Relaxed structures: I41/a SrWO4(001) on P31c Si3N4(10-10)

3 cells of SrWO4(001) on 2 of Si3N4(10-10), with [100] along [0001]; the film is strained by +3.8% and −4.5% in the plane and +0.7% along its normal. The learned potential PET-MAD placed the film on the substrate, for up to three pairs of terminations. DFT then relaxed up to 6 Å on each side of the interface, with the rest of the substrate held and the rest of the film rigid, and the same atoms of each slab alone.

The interface (96 N, 84 O, 72 Si, 21 Sr and 21 W atoms), relaxed in r2SCAN+rVV10:
294
Lattice="5.6136 0 0 0 15.4883 0 0 0 53.76" pbc="T T F"
Si 5.57 0.753 6.644
Si 5.57 8.497 6.644
N 1.598 1.053 6.786
N 1.598 8.797 6.786
N 2.188 3.832 6.921
N 2.188 11.576 6.921
N 4.275 1.631 7.116
N 0.08 6.882 7.135
N 4.275 9.376 7.116
N 0.08 14.626 7.135
Si 2.639 2.337 7.268
Si 2.639 10.081 7.268
N 2.951 6.314 7.492
N 2.951 14.058 7.492
Si 1.681 7.311 7.746
Si 1.681 15.055 7.746
Si 2.659 4.718 8.236
Si 2.659 12.462 8.236
Si 4.455 6.425 8.255
Si 4.455 14.169 8.255
Si 4.406 1.581 8.934
N 4.346 4.861 8.931
Si 4.406 9.325 8.934
N 4.346 12.605 8.931
N 2.893 2.305 9.085
N 2.893 10.049 9.085
N 0.167 2.429 9.423
N 1.585 7.73 9.416
N 4.462 7.704 9.429
N 0.167 10.174 9.423
N 4.462 15.448 9.429
N 1.585 15.474 9.416
N 1.467 4.974 9.549
N 1.467 12.718 9.549
Si 1.6 1.611 9.947
Si 5.582 4.106 9.861
Si 1.6 9.356 9.947
Si 5.582 11.85 9.861
Si 1.617 6.413 10.499
Si 1.617 14.157 10.499
Si 4.442 7.4 11.102
Si 4.442 15.145 11.102
N 0.223 6.506 11.521
N 3.018 6.502 11.498
N 0.223 14.25 11.521
N 3.018 14.246 11.498
N 5.298 3.872 11.593
N 5.298 11.616 11.593
N 1.53 1.687 11.668
N 1.53 9.431 11.668
N 4.337 1.158 11.973
N 4.337 8.902 11.973
Si 5.612 2.301 12.244
Si 5.612 10.045 12.244
Si 5.612 5.221 12.628
Si 5.612 12.966 12.628
Si 2.806 1.349 12.793
Si 2.806 9.093 12.793
Si 2.806 6.173 13.177
Si 2.806 13.917 13.177
N 1.53 5.03 13.448
N 1.53 12.774 13.448
N 2.491 0 13.828
N 4.337 5.559 13.753
N 2.491 7.744 13.828
N 4.337 13.303 13.753
N 0.218 2.664 13.93
N 0.218 10.409 13.93
N 3.025 2.628 13.951
N 3.025 10.372 13.951
Si 1.64 3.558 14.364
Si 1.64 11.303 14.364
Si 4.447 2.557 14.943
Si 4.447 10.301 14.943
Si 2.806 0.222 15.514
Si 4.447 5.501 15.486
Si 2.806 7.966 15.514
Si 4.447 13.245 15.486
N 4.337 1.028 15.759
N 4.337 8.772 15.759
N 3.025 6.324 16.043
N 3.025 14.068 16.043
N 1.644 3.872 16.064
N 4.45 3.872 16.064
N 0.218 6.324 16.085
N 1.644 11.616 16.064
N 4.45 11.616 16.064
N 0.218 14.068 16.085
N 1.53 1.028 16.369
N 1.53 8.772 16.369
Si 5.612 0.222 16.613
Si 1.64 5.501 16.642
Si 5.612 7.966 16.613
Si 1.64 13.245 16.642
Si 1.64 2.557 17.185
Si 1.64 10.301 17.185
Si 4.447 3.558 17.763
Si 4.447 11.303 17.763
N 0.218 2.628 18.177
N 3.025 2.664 18.198
N 0.218 10.372 18.177
N 3.025 10.409 18.198
N 5.298 0 18.299
N 5.298 7.744 18.299
N 1.53 5.559 18.375
N 1.53 13.303 18.375
N 4.337 5.03 18.68
N 4.337 12.774 18.68
Si 5.612 6.173 18.951
Si 5.612 13.917 18.951
Si 5.612 1.349 19.334
Si 5.612 9.093 19.334
Si 2.806 5.221 19.5
Si 2.806 12.966 19.5
Si 2.806 2.301 19.884
Si 2.806 10.045 19.884
N 1.53 1.158 20.155
N 1.53 8.902 20.155
N 4.338 1.7 20.455
N 4.355 9.456 20.455
N 2.501 3.875 20.562
N 0.224 6.504 20.63
N 3.039 6.492 20.634
N 2.522 11.631 20.566
N 0.21 14.262 20.642
N 3.036 14.251 20.643
Si 1.641 15.166 21.032
Si 1.645 7.395 21.059
Si 4.449 6.395 21.642
Si 4.436 14.203 21.671
Si 4.458 1.689 22.184
Si 4.417 9.363 22.177
Si 2.807 4.114 22.267
Si 2.791 11.854 22.282
N 4.338 4.912 22.54
N 1.661 0.02 22.698
N 1.644 7.679 22.739
N 4.391 7.726 22.704
N 2.989 10.182 22.7
N 4.267 12.764 22.657
N 4.469 0.073 22.758
N 0.22 2.517 22.785
N 3.027 2.465 22.782
N 0.102 10.08 23.028
N 1.576 4.882 23.213
Si 1.634 9.312 23.226
N 1.536 12.617 23.194
Si 1.608 1.64 23.256
Si 5.606 4.144 23.504
Si 1.681 14.201 23.826
Si 5.499 12.483 23.925
Si 1.567 6.438 23.998
Si 4.467 7.372 24.382
Si 4.514 15.119 24.426
N 0.186 14.093 24.653
N 0.12 6.432 24.823
Si 5.496 10.03 24.81
N 2.946 14.554 24.923
N 1.455 1.51 25.04
N 1.499 9.388 24.968
N 5.228 3.737 25.116
N 2.891 6.889 25.093
N 4.346 8.882 25.286
N 5.139 11.561 25.309
N 4.36 0.973 25.636
Si 5.587 2.232 25.633
Si 2.664 0.546 25.722
Si 2.734 8.546 25.718
Sr 4.559 5.435 26.749
O 2.215 0.093 27.29
O 2.791 3.725 27.293
O 0.269 2.379 27.36
O 2.61 8.849 27.35
O 5.348 13.737 27.506
O 0.313 7.309 27.628
Sr 4.378 11.308 27.771
W 1.31 14.134 28.128
W 1.563 3.229 28.411
Sr 4.352 0.796 28.501
O 2.248 12.685 28.498
W 1.302 8.338 28.609
O 0.636 9.969 29.019
O 0.878 4.656 29.168
O 2.429 2.099 29.488
O 0.816 14.97 29.587
O 2.449 7.513 29.682
O 5.398 7.618 30.194
O 5.286 2.232 30.251
O 3.645 4.641 30.336
O 3.576 9.983 30.288
O 5.122 12.506 30.265
O 3.58 14.931 30.329
W 4.357 8.675 31.218
Sr 1.52 11.162 31.169
W 4.43 3.419 31.317
Sr 1.608 5.972 31.295
W 4.392 13.709 31.344
Sr 1.608 0.845 31.438
O 0.011 9.43 32.236
O 3.046 12.937 32.232
O 3.169 2.628 32.319
O 0.108 4.184 32.287
O 3.195 7.815 32.276
O 0.046 14.492 32.343
O 3.098 0.087 33.253
O 0.096 1.58 33.253
O 3.098 5.25 33.253
O 0.096 6.743 33.253
O 3.098 10.412 33.253
O 0.096 11.906 33.253
W 4.405 0.833 34.225
W 4.405 5.995 34.225
W 4.405 11.158 34.225
Sr 1.597 3.415 34.267
Sr 1.597 8.578 34.267
Sr 1.597 13.741 34.267
O 3.615 2.055 35.251
O 5.196 4.779 35.256
O 3.615 7.218 35.251
O 5.196 9.942 35.256
O 3.615 12.38 35.251
O 5.196 15.105 35.256
O 2.391 4.78 36.25
O 2.391 9.943 36.25
O 2.391 15.106 36.25
O 0.807 2.055 36.252
O 0.807 7.218 36.252
O 0.807 12.381 36.252
Sr 4.404 3.415 37.238
Sr 4.404 8.577 37.238
Sr 4.404 13.74 37.238
W 1.597 0.834 37.279
W 1.597 5.997 37.279
W 1.597 11.159 37.279
O 0.29 0.086 38.25
O 0.29 5.249 38.25
O 0.29 10.412 38.25
O 2.9 1.582 38.253
O 2.9 6.745 38.253
O 2.9 11.908 38.253
O 0.291 2.668 39.215
O 2.903 4.162 39.215
O 0.291 7.831 39.215
O 2.903 9.324 39.215
O 0.291 12.994 39.215
O 2.903 14.487 39.215
Sr 4.404 0.834 40.228
W 1.598 3.414 40.187
Sr 4.404 5.997 40.228
W 1.598 8.577 40.187
Sr 4.404 11.16 40.228
W 1.598 13.74 40.187
O 2.39 2.198 41.218
O 0.808 4.636 41.213
O 2.39 7.36 41.218
O 0.808 9.799 41.213
O 2.39 12.523 41.218
O 0.808 14.962 41.213
O 5.191 2.193 42.249
O 3.621 4.636 42.245
O 5.191 7.356 42.249
O 3.621 9.798 42.245
O 5.191 12.519 42.249
O 3.621 14.961 42.245
Sr 1.598 0.832 43.204
Sr 1.598 5.995 43.204
Sr 1.598 11.158 43.204
W 4.404 3.415 43.275
W 4.404 8.577 43.275
W 4.404 13.74 43.275
O 3.115 2.582 44.205
O 0.082 4.243 44.204
O 3.115 7.744 44.205
O 0.082 9.405 44.204
O 3.115 12.907 44.205
O 0.082 14.568 44.204
O 0.101 1.711 45.175
O 3.106 5.109 45.159
O 0.101 6.874 45.175
O 3.106 10.272 45.159
O 0.101 12.037 45.175
O 3.106 15.435 45.159
W 4.406 0.827 46.066
W 4.406 5.99 46.066
W 4.406 11.153 46.066
Sr 1.601 3.414 46.154
Sr 1.601 8.576 46.154
Sr 1.601 13.739 46.154
O 3.521 1.966 47.082
O 5.28 4.843 47.081
O 3.521 7.128 47.082
O 5.28 10.006 47.081
O 3.521 12.291 47.082
O 5.28 15.169 47.081

The strained slab of I41/a SrWO4(001) alone (84 O, 21 Sr and 21 W atoms), relaxed in r2SCAN+rVV10:
126
Lattice="5.6136 0 0 0 15.4883 0 0 0 33.6" pbc="T T F"
O 0.416 2.584 6.941
O 2.812 4.239 6.941
O 0.416 7.746 6.941
O 2.812 9.402 6.941
O 0.415 12.91 6.941
O 2.812 14.564 6.94
Sr 4.424 0.827 7.916
W 1.616 3.41 7.939
Sr 4.424 5.99 7.916
W 1.616 8.572 7.939
Sr 4.424 11.153 7.916
W 1.616 13.735 7.939
O 2.488 2.144 8.883
O 0.746 4.673 8.888
O 2.488 7.307 8.883
O 0.746 9.835 8.888
O 2.487 12.47 8.883
O 0.746 14.998 8.888
O 5.228 2.168 9.893
O 3.621 4.65 9.892
O 5.228 7.331 9.893
O 3.621 9.813 9.892
O 5.228 12.494 9.893
O 3.621 14.976 9.892
Sr 1.619 0.828 10.866
W 4.425 3.41 10.893
Sr 1.619 5.991 10.866
W 4.425 8.572 10.893
Sr 1.619 11.153 10.866
W 4.425 13.735 10.894
O 3.142 2.64 11.87
O 0.093 4.178 11.873
O 3.142 7.803 11.87
O 0.093 9.341 11.872
O 3.142 12.966 11.87
O 0.093 14.504 11.873
O 3.12 0.081 12.844
O 0.118 1.574 12.844
O 3.12 5.244 12.844
O 0.118 6.737 12.844
O 3.12 10.406 12.844
O 0.118 11.9 12.844
W 4.427 0.827 13.816
W 4.427 5.989 13.816
W 4.427 11.152 13.816
Sr 1.619 3.409 13.857
Sr 1.619 8.572 13.857
Sr 1.619 13.735 13.857
O 3.637 2.049 14.841
O 5.218 4.773 14.847
O 3.637 7.212 14.841
O 5.218 9.936 14.847
O 3.637 12.374 14.841
O 5.218 15.099 14.847
O 0.829 2.049 15.843
O 2.413 4.774 15.84
O 0.829 7.212 15.843
O 2.413 9.937 15.84
O 0.829 12.375 15.843
O 2.413 15.1 15.84
Sr 4.426 3.409 16.829
Sr 4.426 8.571 16.829
Sr 4.426 13.734 16.829
W 1.619 0.828 16.869
W 1.619 5.99 16.869
W 1.619 11.153 16.869
O 0.312 0.08 17.84
O 2.922 1.576 17.844
O 0.312 5.243 17.84
O 2.922 6.739 17.844
O 0.312 10.406 17.84
O 2.922 11.902 17.844
O 0.313 2.662 18.805
O 2.925 4.156 18.806
O 0.313 7.825 18.805
O 2.925 9.318 18.806
O 0.313 12.988 18.805
O 2.925 14.481 18.806
Sr 4.426 0.828 19.819
W 1.62 3.408 19.778
Sr 4.426 5.991 19.819
W 1.62 8.571 19.778
Sr 4.426 11.153 19.819
W 1.62 13.734 19.778
O 2.412 2.192 20.808
O 0.83 4.63 20.803
O 2.412 7.354 20.808
O 0.83 9.793 20.803
O 2.412 12.517 20.808
O 0.83 14.956 20.803
O 5.213 2.187 21.839
O 3.643 4.63 21.836
O 5.213 7.35 21.839
O 3.643 9.792 21.836
O 5.213 12.513 21.839
O 3.643 14.955 21.836
Sr 1.62 0.826 22.794
Sr 1.62 5.989 22.794
Sr 1.62 11.152 22.794
W 4.426 3.409 22.865
W 4.426 8.571 22.865
W 4.426 13.734 22.865
O 3.138 2.576 23.795
O 0.104 4.237 23.795
O 3.138 7.738 23.795
O 0.104 9.399 23.795
O 3.138 12.901 23.795
O 0.104 14.562 23.795
O 3.128 5.103 24.749
O 3.128 10.266 24.749
O 3.128 15.429 24.749
O 0.123 1.705 24.765
O 0.123 6.868 24.765
O 0.123 12.031 24.765
W 4.428 0.821 25.657
Sr 1.623 3.408 25.745
W 4.428 5.984 25.657
Sr 1.623 8.57 25.745
W 4.428 11.147 25.657
Sr 1.623 13.733 25.745
O 3.543 1.96 26.673
O 5.302 4.837 26.672
O 3.543 7.122 26.673
O 5.302 10 26.672
O 3.543 12.285 26.673
O 5.302 15.163 26.672

The interface (96 N, 84 O, 72 Si, 21 Sr and 21 W atoms), relaxed in r2SCAN+rVV10:
294
Lattice="5.6136 0 0 0 15.4883 0 0 0 56" pbc="T T F"
N 0.843 6.242 7.321
N 0.843 13.987 7.321
N 1.518 1.291 7.504
N 1.518 9.035 7.504
N 2.784 3.973 7.902
N 2.784 11.717 7.902
Si 0.678 0.008 8.012
Si 0.678 7.752 8.012
Si 1.839 5.329 8.204
Si 1.839 13.073 8.204
Si 1.753 2.566 8.513
Si 1.753 10.31 8.513
Si 4.159 3.574 9.171
Si 4.159 11.318 9.171
N 0.137 2.799 9.409
N 0.137 10.543 9.409
N 5.445 0 9.554
N 5.445 7.744 9.554
N 3.015 2.407 9.711
N 3.015 10.151 9.711
N 1.544 5.553 9.877
N 1.544 13.297 9.877
N 4.273 5.07 10.076
N 4.273 12.814 10.076
Si 5.596 6.179 10.331
Si 5.596 13.924 10.331
Si 5.58 1.431 10.599
Si 5.58 9.175 10.599
Si 2.796 5.232 10.994
Si 2.796 12.976 10.994
Si 2.785 2.238 11.361
Si 2.785 9.982 11.361
N 1.443 1.181 11.573
N 1.443 8.926 11.573
N 4.348 1.651 11.86
N 4.348 9.395 11.86
N 2.494 3.848 11.965
N 0.181 6.541 12.019
N 2.494 11.592 11.965
N 0.181 14.285 12.019
N 2.994 6.516 12.114
N 2.994 14.26 12.114
Si 1.587 7.454 12.476
Si 1.587 15.198 12.476
Si 4.447 6.429 13.061
Si 4.447 14.173 13.061
Si 4.447 1.629 13.604
Si 2.806 4.094 13.633
Si 4.447 9.373 13.604
Si 2.806 11.838 13.633
N 4.337 4.9 13.877
N 4.337 12.644 13.877
N 1.644 0 14.182
N 4.45 0 14.182
N 0.218 2.452 14.203
N 3.025 2.452 14.161
N 1.644 7.744 14.182
N 4.45 7.744 14.182
N 0.218 10.196 14.203
N 3.025 10.196 14.161
N 1.53 4.9 14.487
N 1.53 12.644 14.487
Si 5.612 4.094 14.732
Si 5.612 11.838 14.732
Si 1.64 1.629 14.76
Si 1.64 9.373 14.76
Si 1.64 6.429 15.304
Si 1.64 14.173 15.304
Si 4.447 7.431 15.882
Si 4.447 15.175 15.882
N 0.218 6.5 16.295
N 3.025 6.536 16.316
N 0.218 14.244 16.295
N 3.025 14.281 16.316
N 5.298 3.872 16.418
N 5.298 11.616 16.418
N 1.53 1.687 16.493
N 1.53 9.431 16.493
N 4.337 1.158 16.798
N 4.337 8.902 16.798
Si 5.612 2.301 17.069
Si 5.612 10.045 17.069
Si 5.612 5.221 17.453
Si 5.612 12.966 17.453
Si 2.806 1.349 17.618
Si 2.806 9.093 17.618
Si 2.806 6.173 18.002
Si 2.806 13.917 18.002
N 1.53 5.03 18.273
N 1.53 12.774 18.273
N 4.337 5.559 18.578
N 4.337 13.303 18.578
N 2.491 0 18.653
N 2.491 7.744 18.653
N 3.025 2.628 18.776
N 0.218 2.664 18.755
N 0.218 10.409 18.755
N 3.025 10.372 18.776
Si 1.64 3.558 19.189
Si 1.64 11.303 19.189
Si 4.447 2.557 19.767
Si 4.447 10.301 19.767
Si 2.806 0.222 20.339
Si 4.447 5.501 20.311
Si 2.806 7.966 20.339
Si 4.447 13.245 20.311
N 4.337 1.028 20.584
N 4.337 8.772 20.584
N 1.644 3.872 20.889
N 4.45 3.872 20.889
N 0.218 6.324 20.91
N 3.025 6.324 20.868
N 1.644 11.616 20.889
N 4.45 11.616 20.889
N 0.218 14.068 20.91
N 3.025 14.068 20.868
N 1.53 1.028 21.194
N 1.53 8.772 21.194
Si 5.612 0.222 21.438
Si 5.612 7.966 21.438
Si 1.64 5.501 21.467
Si 1.64 13.245 21.467
Si 1.608 2.557 22.029
Si 1.65 10.308 21.991
Si 4.387 3.549 22.589
Si 4.439 11.335 22.595
N 0.174 2.648 23.01
N 0.216 10.376 22.957
N 3.022 10.403 23.018
N 5.303 0.02 23.149
N 2.982 2.662 23.06
N 5.293 7.708 23.091
N 1.525 5.557 23.176
N 1.514 13.252 23.235
N 4.234 5.046 23.464
N 4.327 12.778 23.535
Si 5.568 6.097 23.662
Si 5.605 13.932 23.836
Si 0.019 9.076 24.038
Si 5.575 1.388 24.212
Si 2.752 5.291 24.377
Si 2.803 12.957 24.406
Si 2.821 10.012 24.69
Si 2.773 2.364 24.767
N 1.496 1.226 25.014
N 1.492 8.897 24.97
N 4.372 9.336 25.155
N 0.205 6.256 25.314
N 4.339 1.842 25.384
N 2.437 3.948 25.411
N 2.661 11.526 25.47
N 0.171 14.311 25.523
N 2.981 14.307 25.451
N 2.965 6.627 25.616
Si 1.389 7.389 25.84
Si 1.605 15.215 25.901
Si 4.546 6.306 26.477
Si 4.351 14.256 26.577
Si 4.786 9.142 26.769
Si 4.291 1.639 27.15
Si 2.79 4.178 27.085
Si 3.238 11.579 27.134
N 0.105 7.762 27.175
O 1.644 0.14 27.492
N 4.219 5.025 27.473
N 4.172 12.873 27.515
N 4.381 0.077 27.642
N 2.925 2.549 27.721
N 3.861 10.052 27.733
O 1.573 5.054 27.887
O 1.756 11.577 28.023
O 5.568 2.369 28.185
W 1.41 1.455 28.854
W 0.929 6.129 29.301
O 4.914 6.739 29.557
Sr 4.296 14.127 29.697
Sr 4.108 3.894 29.823
O 2.105 7.323 29.813
W 1.239 11.505 29.756
O 5.127 11.67 29.844
O 0.867 0.167 29.973
Sr 4.024 8.979 29.999
O 2.078 2.461 30.205
O 1.531 9.905 30.481
O 0.925 4.913 30.586
O 2.055 12.8 30.674
O 3.546 0.049 31.783
O 4.964 2.553 31.811
O 3.555 5.248 31.908
O 5.018 7.759 32.036
O 3.671 10.438 32.013
O 5.001 13.028 32.064
Sr 1.455 3.797 32.715
Sr 1.522 14.246 32.715
W 4.266 1.282 32.831
Sr 1.476 9.061 32.877
W 4.285 6.452 32.983
W 4.328 11.716 33.04
O 0.011 0.539 33.74
O 2.93 2.025 33.774
O 0.01 5.651 33.869
O 2.924 7.225 33.872
O 0.071 10.883 33.89
O 2.934 12.417 33.928
O 5.587 3.126 34.812
O 2.975 4.619 34.812
O 5.587 8.289 34.812
O 2.975 9.782 34.812
O 5.587 13.451 34.812
O 2.975 14.945 34.812
Sr 1.475 1.291 35.825
W 4.282 3.873 35.784
Sr 1.475 6.453 35.825
W 4.282 9.036 35.784
Sr 1.475 11.616 35.825
W 4.282 14.199 35.784
O 3.492 2.651 36.809
O 5.073 5.09 36.815
O 3.492 7.814 36.809
O 5.073 10.253 36.815
O 3.492 12.977 36.809
O 5.073 15.415 36.815
O 0.684 2.651 37.811
O 2.268 5.089 37.808
O 0.684 7.814 37.811
O 2.268 10.251 37.808
O 0.684 12.976 37.811
O 2.268 15.414 37.808
Sr 4.281 1.291 38.797
W 1.474 3.872 38.837
Sr 4.281 6.454 38.797
W 1.474 9.035 38.837
Sr 4.281 11.617 38.797
W 1.474 14.198 38.837
O 2.777 3.124 39.812
O 0.167 4.62 39.808
O 2.777 8.287 39.812
O 0.167 9.783 39.808
O 2.777 13.449 39.812
O 0.167 14.945 39.808
O 2.78 0.544 40.774
O 0.168 2.038 40.773
O 2.78 5.707 40.774
O 0.168 7.201 40.773
O 2.78 10.87 40.774
O 0.168 12.363 40.773
W 1.475 1.292 41.745
W 1.475 6.455 41.745
W 1.475 11.618 41.745
Sr 4.281 3.872 41.787
Sr 4.281 9.035 41.787
Sr 4.281 14.198 41.787
O 0.685 0.07 42.771
O 2.267 2.509 42.776
O 0.685 5.233 42.771
O 2.267 7.671 42.776
O 0.685 10.396 42.771
O 2.267 12.834 42.776
O 3.498 0.07 43.804
O 5.068 2.513 43.807
O 3.498 5.233 43.804
O 5.068 7.676 43.807
O 3.498 10.396 43.804
O 5.068 12.839 43.807
W 4.281 1.291 44.833
Sr 1.475 3.874 44.762
W 4.281 6.454 44.833
Sr 1.475 9.036 44.762
W 4.281 11.617 44.833
Sr 1.475 14.199 44.762
O 5.572 0.463 45.763
O 2.993 2.124 45.763
O 5.572 5.626 45.763
O 2.993 7.287 45.763
O 5.572 10.789 45.763
O 2.993 12.45 45.763
O 5.592 2.995 46.733
O 2.983 4.76 46.717
O 5.592 8.158 46.733
O 2.983 9.923 46.717
O 5.592 13.32 46.733
O 2.983 15.085 46.717
W 4.283 3.879 47.625
W 4.283 9.042 47.625
W 4.283 14.204 47.625
Sr 1.478 1.292 47.712
Sr 1.478 6.455 47.712
Sr 1.478 11.618 47.712
O 3.398 2.741 48.641
O 5.157 5.026 48.64
O 3.398 7.903 48.641
O 5.157 10.189 48.64
O 3.398 13.066 48.641
O 5.157 15.351 48.64
